Relaxed structures: P63/mmc CuS(0001) on Fm-3m TaN(100)

5 cells of CuS(0001) on 6 of TaN(100), with [1-100] along [011]; the film is strained by −0.8% and −4.6% in the plane and +1.3% along its normal. The learned potential PET-MAD placed the film on the substrate, for up to three pairs of terminations. DFT then relaxed up to 6 Å on each side of the interface, with the rest of the substrate held and the rest of the film rigid, and the same atoms of each slab alone.

The interface (30 Cu, 36 N, 30 S and 36 Ta atoms), relaxed in r2SCAN+rVV10:
132
Lattice="-6.2063 0 0 -3.1032 -9.3095 0 0 0 43.2" pbc="T T F"
N -6.484 -6.307 7.514
N -3.381 -6.307 7.514
N -6.484 -3.204 7.514
N -3.381 -3.204 7.514
N -3.381 -0.101 7.514
N -0.277 -0.101 7.514
Ta -8.037 -7.862 7.875
Ta -4.934 -7.862 7.875
Ta -4.934 -4.759 7.875
Ta -1.831 -4.759 7.875
Ta -4.934 -1.655 7.875
Ta -1.831 -1.655 7.875
Ta -6.444 -6.285 9.801
Ta -3.341 -6.285 9.801
Ta -6.444 -3.182 9.801
Ta -3.341 -3.182 9.801
Ta -3.341 -0.079 9.801
Ta -0.238 -0.079 9.801
N -7.995 -7.833 10.052
N -4.892 -7.833 10.052
N -4.892 -4.73 10.052
N -1.789 -4.73 10.052
N -4.892 -1.627 10.052
N -1.789 -1.627 10.052
N -6.507 -6.299 12.055
N -3.404 -6.299 12.055
N -6.507 -3.196 12.055
N -3.404 -3.196 12.055
N -3.404 -0.093 12.055
N -0.301 -0.093 12.055
Ta -8.05 -7.848 12.267
Ta -4.947 -7.848 12.267
Ta -4.947 -4.745 12.267
Ta -1.844 -4.745 12.267
Ta -4.947 -1.641 12.267
Ta -1.844 -1.641 12.267
Ta -6.631 -6.294 14.29
Ta -3.195 -6.301 14.263
Ta -6.312 -3.239 14.273
Ta -3.506 -3.205 14.327
N -1.784 -1.824 14.347
Ta -3.224 -0.062 14.296
Ta -0.412 -0.074 14.31
N -4.915 -7.655 14.438
N -4.883 -4.94 14.419
N -4.934 -1.474 14.373
N -8.011 -7.997 14.494
N -1.82 -4.6 14.493
N -6.415 -9.202 16.489
N -6.43 -6.412 16.547
N -3.378 -6.165 16.547
Ta -5.07 -4.712 16.537
N -6.447 -3.02 16.472
Ta -4.758 -1.595 16.518
Ta -1.958 -1.635 16.466
N -0.27 -0.228 16.539
Ta -4.716 -7.851 16.563
N -3.396 -3.309 16.581
Ta -8.126 -7.858 16.701
Ta -1.717 -4.715 16.709
Ta -6.635 -3.285 18.614
N -5.004 -1.751 18.621
N -1.836 -1.626 18.59
Ta -3.475 -0.158 18.587
N -4.971 -7.841 18.683
Ta -6.644 -6.284 18.665
N -4.938 -4.785 18.686
Ta -0.162 -0.135 18.811
Ta -3.249 -6.379 18.875
Ta -3.357 -3.124 18.894
N -7.961 -7.907 19.02
N -1.93 -4.749 18.982
Cu -4.816 -8.196 20.747
Cu -4.864 -4.506 20.72
S -0.446 -0.75 21.106
S -3.546 -6.344 21.246
S -3.616 -2.586 21.162
Cu -1.548 -2.565 22.04
S -6.533 -4.451 22.109
S -6.51 -8.231 22.154
Cu -7.753 -6.338 22.248
Cu -4.703 -0.786 22.218
S -5.615 -8.143 24.149
S -5.572 -4.382 24.079
S -2.261 -2.555 24.231
Cu -4.476 -6.275 24.365
S -2.321 -6.22 24.408
Cu -4.43 -2.513 24.364
S -5.486 -0.619 24.366
Cu -1.416 -0.624 24.913
Cu -7.623 -8.103 25.197
Cu -7.576 -4.348 25.189
S -7.693 -8.11 27.461
Cu -3.599 -8.11 27.461
Cu -6.702 -6.248 27.461
S -4.59 -6.248 27.461
Cu -3.599 -4.386 27.461
S -1.487 -4.386 27.461
Cu -6.702 -2.525 27.461
S -4.59 -2.525 27.461
Cu -3.599 -0.663 27.461
S -1.487 -0.663 27.461
Cu -7.732 -8.11 29.788
Cu -4.629 -6.248 29.788
Cu -1.526 -4.386 29.788
Cu -4.629 -2.524 29.788
Cu -1.526 -0.662 29.788
S -5.626 -8.109 30.537
S -2.523 -6.248 30.537
S -5.626 -4.386 30.537
S -2.523 -2.524 30.537
S -5.626 -0.662 30.537
S -5.62 -8.117 32.624
S -2.517 -6.255 32.624
S -5.62 -4.393 32.624
S -2.517 -2.531 32.624
S -5.62 -0.669 32.624
Cu -3.512 -8.116 33.42
Cu -6.616 -6.254 33.42
Cu -3.512 -4.392 33.42
Cu -6.616 -2.53 33.42
Cu -3.512 -0.668 33.42
Cu -7.623 -8.12 35.733
S -3.53 -8.12 35.695
S -6.633 -6.258 35.695
Cu -4.52 -6.258 35.733
Cu -7.623 -4.396 35.733
S -3.53 -4.396 35.695
S -6.633 -2.535 35.695
Cu -4.52 -2.534 35.733
S -3.53 -0.673 35.695
Cu -1.417 -0.672 35.733

The strained slab of P63/mmc CuS(0001) alone (30 Cu and 30 S atoms), relaxed in r2SCAN+rVV10:
60
Lattice="-6.2063 0 0 -3.1032 -9.3095 0 0 0 28" pbc="T T F"
S -3.128 -6.246 6.648
S -3.356 -2.204 6.607
S -6.466 -0.979 6.615
Cu -3.976 -8.231 7.03
Cu -3.97 -4.26 7.034
Cu -7.476 -6.25 7.85
Cu -1.443 -2.449 7.772
Cu -4.545 -0.744 7.773
S -6.069 -8.15 7.94
S -6.069 -4.338 7.939
S -2.256 -2.586 9.879
S -5.35 -0.601 9.882
S -5.486 -8.134 9.959
S -2.232 -6.247 9.959
S -5.488 -4.372 9.961
Cu -4.368 -6.252 10.453
Cu -4.37 -2.482 10.568
Cu -1.259 -0.716 10.557
Cu -7.603 -8.108 10.806
Cu -7.6 -4.386 10.806
S -7.555 -8.098 13.051
Cu -3.461 -8.098 13.052
Cu -6.564 -6.236 13.052
S -4.452 -6.236 13.051
S -7.555 -4.374 13.051
Cu -3.461 -4.374 13.052
Cu -6.564 -2.513 13.052
S -4.452 -2.513 13.051
Cu -3.461 -0.651 13.052
S -1.348 -0.651 13.051
Cu -7.594 -8.098 15.378
Cu -4.491 -6.236 15.378
Cu -7.594 -4.374 15.378
Cu -4.491 -2.512 15.378
Cu -1.387 -0.65 15.378
S -5.488 -8.097 16.128
S -2.385 -6.236 16.128
S -5.488 -4.374 16.128
S -2.385 -2.512 16.128
S -5.488 -0.65 16.128
S -5.482 -8.104 18.214
S -2.379 -6.243 18.214
S -5.482 -4.381 18.214
S -2.379 -2.519 18.214
S -5.482 -0.657 18.214
Cu -3.374 -8.104 19.011
Cu -6.478 -6.242 19.011
Cu -3.374 -4.38 19.011
Cu -6.478 -2.518 19.011
Cu -3.374 -0.656 19.011
Cu -7.485 -8.108 21.323
S -3.392 -8.108 21.285
S -6.495 -6.246 21.285
Cu -4.382 -6.246 21.323
Cu -7.485 -4.384 21.323
S -3.391 -4.384 21.285
S -6.495 -2.522 21.285
Cu -4.382 -2.522 21.323
S -3.392 -0.661 21.285
Cu -1.279 -0.66 21.323

The interface (30 Cu, 36 N, 30 S and 36 Ta atoms), relaxed in r2SCAN+rVV10:
132
Lattice="-6.2063 0 0 -3.1032 -9.3095 0 0 0 40.96" pbc="T T F"
N -6.484 -6.307 6.695
N -3.381 -6.307 6.695
N -6.484 -3.204 6.695
N -3.381 -3.204 6.695
N -3.381 -0.101 6.695
N -0.277 -0.101 6.695
Ta -8.037 -7.862 7.056
Ta -4.934 -7.862 7.056
Ta -4.934 -4.759 7.056
Ta -1.831 -4.759 7.056
Ta -4.934 -1.655 7.056
Ta -1.831 -1.655 7.056
Ta -6.444 -6.285 8.982
Ta -3.341 -6.285 8.982
Ta -6.444 -3.182 8.982
Ta -3.341 -3.182 8.982
Ta -3.341 -0.079 8.982
Ta -0.238 -0.079 8.982
N -7.995 -7.833 9.233
N -4.892 -7.833 9.233
N -4.892 -4.73 9.233
N -1.789 -4.73 9.233
N -4.892 -1.627 9.233
N -1.789 -1.627 9.233
N -6.507 -6.299 11.237
N -3.404 -6.299 11.237
N -6.507 -3.196 11.237
N -3.404 -3.196 11.237
N -3.404 -0.093 11.237
N -0.301 -0.093 11.237
Ta -8.05 -7.848 11.448
Ta -4.947 -7.848 11.448
Ta -4.947 -4.745 11.448
Ta -1.844 -4.745 11.448
Ta -4.947 -1.641 11.448
Ta -1.844 -1.641 11.448
Ta -3.135 -0.02 13.427
Ta -3.416 -9.305 13.471
Ta -3.143 -6.272 13.457
Ta -6.515 -6.205 13.459
Ta -6.218 -3.153 13.459
Ta -3.46 -3.102 13.479
N -1.772 -4.512 13.558
N -1.708 -1.735 13.572
N -4.851 -1.407 13.638
N -7.906 -7.92 13.662
N -4.845 -7.627 13.655
N -4.793 -4.834 13.664
N -6.372 -9.299 15.66
N -6.49 -6.364 15.683
N -3.238 -6.222 15.709
Ta -1.616 -4.721 15.688
N -3.286 -3.255 15.721
N -6.435 -3.04 15.675
Ta -1.888 -1.571 15.715
N -0.283 -0.094 15.685
Ta -4.796 -1.595 15.843
Ta -8.001 -7.953 15.891
Ta -4.867 -7.701 15.875
Ta -4.943 -4.736 15.872
N -1.743 -4.663 17.788
N -1.724 -1.636 17.815
Ta -6.415 -9.16 17.936
Ta -6.275 -6.071 17.918
Ta -6.249 -3.225 17.86
Ta -0.117 -0.146 17.899
N -7.896 -7.681 18.05
Ta -3.292 -6.378 17.962
Ta -3.362 -3.056 17.973
N -4.793 -7.85 18.064
N -4.638 -4.7 18.074
N -4.768 -1.539 18.061
S -6.502 -4.734 20.378
S -6.451 -0.877 20.426
S -6.461 -8.582 20.479
S -3.354 -6.536 20.493
S -3.325 -2.909 20.469
Cu -5.534 -6.637 20.742
Cu -5.523 -2.829 20.689
Cu -8.552 -8.369 21.097
Cu -2.316 -1.084 21.077
Cu -2.347 -4.729 21.162
Cu -6.259 -4.727 22.725
Cu -6.242 -8.467 22.818
Cu -6.25 -0.987 22.788
Cu -3.126 -6.575 22.866
Cu -3.132 -2.872 22.859
S -4.133 -8.44 23.575
S -7.214 -6.589 23.568
S -4.157 -4.725 23.568
S -1.01 -2.861 23.559
S -4.143 -1.011 23.575
S -4.145 -8.448 25.671
S -7.248 -6.586 25.671
S -4.145 -4.724 25.671
S -1.042 -2.862 25.671
S -4.145 -1 25.671
Cu -8.246 -8.446 26.421
Cu -5.143 -6.584 26.421
Cu -2.04 -4.723 26.421
Cu -5.143 -2.861 26.421
Cu -2.04 -0.999 26.421
S -8.284 -8.448 28.747
Cu -6.171 -8.447 28.747
S -5.181 -6.586 28.747
Cu -3.068 -6.585 28.747
Cu -6.171 -4.724 28.747
S -2.078 -4.724 28.747
S -5.181 -2.862 28.747
Cu -3.068 -2.862 28.747
Cu -6.171 -1 28.747
S -2.078 -1 28.747
Cu -8.275 -8.443 31.054
Cu -5.172 -6.581 31.054
Cu -2.069 -4.72 31.054
Cu -5.172 -2.858 31.054
Cu -2.069 -0.996 31.054
S -4.179 -8.444 31.791
S -7.282 -6.582 31.791
S -4.179 -4.72 31.791
S -1.075 -2.858 31.791
S -4.179 -0.997 31.791
S -4.202 -8.466 33.975
S -7.305 -6.604 33.975
S -4.202 -4.742 33.975
S -1.099 -2.88 33.975
S -4.202 -1.018 33.975
Cu -6.316 -8.464 34.265
Cu -3.213 -6.602 34.265
Cu -6.316 -4.74 34.265
Cu -3.213 -2.878 34.265
Cu -6.316 -1.016 34.265

The strained slab of P63/mmc CuS(0001) alone (30 Cu and 30 S atoms), relaxed in r2SCAN+rVV10:
60
Lattice="-6.2063 0 0 -3.1032 -9.3095 0 0 0 28" pbc="T T F"
Cu -8.507 -8.414 7.072
Cu -5.401 -6.554 7.068
Cu -2.292 -4.692 7.074
Cu -5.393 -2.828 7.069
Cu -2.295 -0.964 7.07
S -6.4 -8.413 7.202
S -3.294 -6.549 7.202
S -6.392 -4.687 7.202
S -3.287 -2.827 7.202
S -6.395 -0.968 7.202
Cu -6.379 -8.417 9.464
Cu -3.276 -6.555 9.464
Cu -6.379 -4.693 9.464
Cu -3.276 -2.831 9.464
Cu -6.379 -0.969 9.464
S -4.278 -8.422 10.264
S -7.381 -6.56 10.264
S -4.278 -4.698 10.264
S -1.175 -2.836 10.264
S -4.278 -0.974 10.264
S -4.273 -8.417 12.348
S -7.376 -6.555 12.348
S -4.273 -4.693 12.348
S -1.17 -2.831 12.348
S -4.273 -0.969 12.348
Cu -8.374 -8.416 13.097
Cu -5.271 -6.554 13.097
Cu -2.168 -4.692 13.097
Cu -5.271 -2.83 13.097
Cu -2.168 -0.968 13.097
S -8.412 -8.417 15.424
Cu -6.299 -8.416 15.424
S -5.309 -6.555 15.424
Cu -3.196 -6.555 15.424
Cu -6.299 -4.693 15.424
S -2.206 -4.693 15.424
S -5.309 -2.831 15.424
Cu -3.196 -2.831 15.424
Cu -6.299 -0.969 15.424
S -2.206 -0.969 15.424
Cu -8.403 -8.412 17.731
Cu -5.3 -6.551 17.731
Cu -2.197 -4.689 17.731
Cu -5.3 -2.827 17.731
Cu -2.197 -0.965 17.731
S -4.307 -8.413 18.468
S -7.41 -6.551 18.468
S -4.307 -4.69 18.468
S -1.203 -2.828 18.468
S -4.307 -0.966 18.468
S -4.33 -8.435 20.652
S -7.434 -6.573 20.652
S -4.33 -4.711 20.652
S -1.227 -2.849 20.652
S -4.33 -0.987 20.652
Cu -6.444 -8.433 20.941
Cu -3.341 -6.571 20.941
Cu -6.444 -4.709 20.941
Cu -3.341 -2.847 20.941
Cu -6.444 -0.986 20.941
